Relaxed crystal structures

Cu2ZnTiTe4 (P-42m), relaxed in r2SCAN:
{"group": "P-42m", "cell": {"a": 5.975, "c": 6.12}, "sites": [["Ti", "1a", 0, 0, 0], ["Cu", "2e", 0.5, 0, 0], ["Zn", "1c", 0, 0, 0.5], ["Te", "4n", 0.2565, 0.2565, 0.2462]]}

Cu2ZnTiTe4 (I-4), relaxed in r2SCAN:
{"group": "I-4", "cell": {"a": 6.048, "c": 12.027}, "sites": [["Cu", "2a", 0, 0, 0], ["Cu", "2c", 0, 0.5, 0.25], ["Zn", "2d", 0, 0.5, 0.75], ["Ti", "2b", 0, 0, 0.5], ["Te", "8g", 0.2413, 0.2511, 0.125]]}

Cu3ZnScTe4 (P-43m), relaxed in r2SCAN:
{"group": "P-43m", "cell": {"a": 6.121}, "sites": [["Sc", "1a", 0, 0, 0], ["Cu", "3d", 0.5, 0, 0], ["Zn", "1b", 0.5, 0.5, 0.5], ["Te", "4e", 0.2544, 0.2544, 0.2544]]}

Cu2ZnTiTe4 (P31), relaxed in r2SCAN:
{"group": "P3_1", "cell": {"a": 8.517, "c": 10.423}, "sites": [["Ti", "3a", 0.6544, 0.6539, 0], ["Zn", "3a", -0.0037, 0.8255, 0.1711], ["Cu", "3a", 0.5065, 0.8366, 0.1669], ["Cu", "3a", 0.5072, 0.328, 0.1635], ["Te", "3a", 0.6576, 0.6569, 0.2537], ["Te", "3a", -0.0033, 0.8258, 0.914], ["Te", "3a", 0.4881, 0.8265, 0.9182], ["Te", "3a", 0.491, 0.3223, 0.9147]]}

CuHgZnGaTe4 (I-4), relaxed in r2SCAN:
{"group": "I-4", "cell": {"a": 6.172, "c": 12.387}, "sites": [["Cu", "2a", 0, 0, 0], ["Zn", "2c", 0, 0.5, 0.25], ["Ga", "2d", 0, 0.5, 0.75], ["Hg", "2b", 0, 0, 0.5], ["Te", "8g", 0.233, 0.2309, 0.1271]]}

CuHgZnInTe4 (I-4), relaxed in r2SCAN:
{"group": "I-4", "cell": {"a": 6.289, "c": 12.551}, "sites": [["Cu", "2a", 0, 0, 0], ["Zn", "2c", 0, 0.5, 0.25], ["Hg", "2d", 0, 0.5, 0.75], ["In", "2b", 0, 0, 0.5], ["Te", "8g", 0.2205, 0.2466, 0.1221]]}

HgZnTe2 (Pna21), relaxed in r2SCAN:
{"group": "Pna2_1", "cell": {"a": 7.728, "b": 8.943, "c": 7.358}, "sites": [["Zn", "4a", 0.079, 0.1254, 0], ["Hg", "4a", 0.4134, 0.1244, 0.5033], ["Te", "4a", 0.4051, 0.1362, 0.8889], ["Te", "4a", 0.0716, 0.1139, 0.3609]]}
